Relaxed structures: I4/m Ti4O5(001) on Fm-3m TiC(100)

1 cell of Ti4O5(001) on 5 of TiC(100), with [010] along [01-3]; the film is strained by +3.8% and +3.8% in the plane and −1.6% along its normal. The learned potential PET-MAD placed the film on the substrate, for up to three pairs of terminations. DFT then relaxed up to 6 Å on each side of the interface, with the rest of the substrate held and the rest of the film rigid, and the same atoms of each slab alone.

The interface (30 C, 30 O and 54 Ti atoms), relaxed in r2SCAN+rVV10:
114
Lattice="3.0589 6.1178 0 -6.1178 3.0589 0 0 0 38.4" pbc="T T F"
C -0.001 0 7.621
C -3.06 3.059 7.621
C -0.001 3.059 7.621
C -3.06 6.118 7.621
C -0.001 6.118 7.621
Ti -1.531 1.53 7.722
Ti -4.59 4.589 7.722
Ti -1.531 4.589 7.722
Ti 1.528 4.589 7.722
Ti -1.531 7.648 7.722
Ti -0.001 0.002 9.811
C -1.531 1.529 9.794
Ti -3.06 3.061 9.811
Ti -0.001 3.061 9.811
C -4.59 4.588 9.794
C -1.531 4.588 9.794
C 1.528 4.588 9.794
Ti -3.06 6.12 9.811
Ti -0.001 6.12 9.811
C -1.531 7.647 9.794
C -3.059 3.058 11.948
C 0 3.058 11.948
C -3.059 6.117 11.948
C 0 6.117 11.948
C 3.059 6.117 11.948
Ti -1.531 1.532 11.955
Ti -4.589 4.591 11.955
Ti -1.531 4.591 11.955
Ti 1.528 4.591 11.955
Ti -1.53 7.65 11.955
C -1.531 1.532 14.114
Ti -3.054 3.058 14.107
Ti -0.005 3.06 14.106
C -4.589 4.59 14.117
C -1.529 4.587 14.115
C 1.531 4.59 14.114
Ti -3.058 6.123 14.105
Ti -0.001 6.119 14.116
Ti 3.057 6.114 14.105
C -1.531 7.647 14.114
Ti -4.588 4.587 16.227
C 0 -0.001 16.285
Ti -1.531 1.53 16.254
C -3.058 3.058 16.286
C -0.002 3.061 16.287
Ti -1.529 4.589 16.252
Ti 1.528 4.591 16.25
C -3.058 6.119 16.286
C -0.001 6.119 16.27
Ti -1.529 7.648 16.251
Ti 0.026 3.015 18.374
Ti -6.076 3.083 18.376
Ti -3.079 3.099 18.383
C -4.588 4.591 18.415
Ti -3.106 6.098 18.372
Ti 0.003 6.115 18.355
C -1.51 1.523 18.465
C -1.545 4.596 18.476
C 1.524 4.575 18.461
C -1.523 7.662 18.464
Ti -1.543 1.44 20.48
Ti 1.454 4.582 20.48
Ti -1.522 4.684 20.481
Ti -1.433 7.644 20.471
O -2.955 2.976 20.591
O -0.11 3.14 20.619
O 0.003 6.116 20.558
O -2.99 6.225 20.611
O -3.111 9.061 20.599
Ti 0.028 0.146 22.629
O -1.435 1.662 22.591
Ti 0.252 3.029 22.646
O -4.576 4.512 22.599
O -1.64 4.48 22.605
O 1.629 4.643 22.565
Ti -3.238 6.006 22.645
O -1.672 7.691 22.579
Ti -3.124 2.959 22.681
Ti -1.757 1.48 24.597
O -0.2 3.101 24.621
Ti 1.435 4.49 24.604
Ti -1.463 4.779 24.599
O 2.947 6.042 24.641
O 0.009 6.077 24.602
O -2.92 6.287 24.632
Ti -1.293 7.705 24.598
O -2.988 3.208 24.663
O -1.425 1.65 26.634
Ti -3.186 3.016 26.63
Ti 0.218 3.098 26.602
Ti -6.027 3.184 26.622
O -1.606 4.506 26.641
O -4.58 4.571 26.61
Ti -3.213 6.039 26.621
O 1.64 4.667 26.671
O -1.658 7.64 26.657
O -0.08 2.994 28.588
O -3.009 3.211 28.633
Ti -1.695 1.523 28.725
Ti -1.36 4.669 28.729
O 0.017 6.124 28.674
O 2.973 6.084 28.66
O -2.928 6.233 28.669
Ti -1.277 7.684 28.68
Ti 1.368 4.553 28.751
Ti -0.003 0.205 30.549
Ti 0.111 3.248 30.544
Ti -2.958 2.886 30.558
Ti -3.207 6.02 30.557
O -1.628 7.905 30.695
O -1.391 1.649 30.816
O -1.715 4.535 30.758
O -4.633 4.65 30.766
O 1.765 4.609 30.824

The strained slab of I4/m Ti4O5(001) alone (30 O and 24 Ti atoms), relaxed in r2SCAN+rVV10:
54
Lattice="3.0589 6.1178 0 -6.1178 3.0589 0 0 0 24" pbc="T T F"
O 0.063 3.045 6.65
O 0.016 6.062 6.773
O -2.932 2.891 6.871
O 2.889 6.051 6.858
Ti -1.307 1.661 7.036
Ti -1.35 4.549 7.046
Ti 1.275 4.568 7.028
O -2.83 6.332 7.031
Ti -1.593 7.941 7.093
Ti -0.006 3.131 8.786
Ti -5.931 3.204 8.9
Ti -3.246 3.159 8.921
O 1.618 4.546 8.94
Ti -3.122 5.977 8.945
O -1.473 1.643 9.003
O -1.593 4.567 8.991
O -4.607 4.705 8.991
O -1.589 7.663 9.05
Ti -1.749 1.451 11.023
O -2.964 3.192 10.972
O -0.172 3.192 10.96
Ti -1.527 4.802 11.007
O 0 6.062 11.011
O 2.911 6.052 10.972
O -2.977 6.298 10.978
Ti -1.271 7.692 11.036
Ti 1.468 4.496 11.062
O -1.427 1.69 13.007
Ti -3.188 3.056 13.003
Ti 0.215 3.138 12.975
Ti -6.029 3.224 12.995
O -1.608 4.545 13.014
O -4.582 4.61 12.983
O 1.638 4.707 13.044
Ti -3.216 6.078 12.994
O -1.661 7.68 13.03
O -0.082 3.033 14.961
O -3.011 3.251 15.006
O 2.971 6.123 15.033
O 0.015 6.163 15.047
O -2.931 6.273 15.042
Ti -1.698 1.562 15.098
Ti 1.366 4.593 15.124
Ti -1.362 4.708 15.102
Ti -1.28 7.724 15.052
Ti -0.005 0.245 16.922
Ti -2.96 2.926 16.931
Ti 0.108 3.287 16.917
Ti -3.209 6.059 16.93
O -1.718 4.574 17.131
O -4.635 4.689 17.139
O -1.631 7.945 17.067
O -1.393 1.689 17.188
O 1.763 4.649 17.197
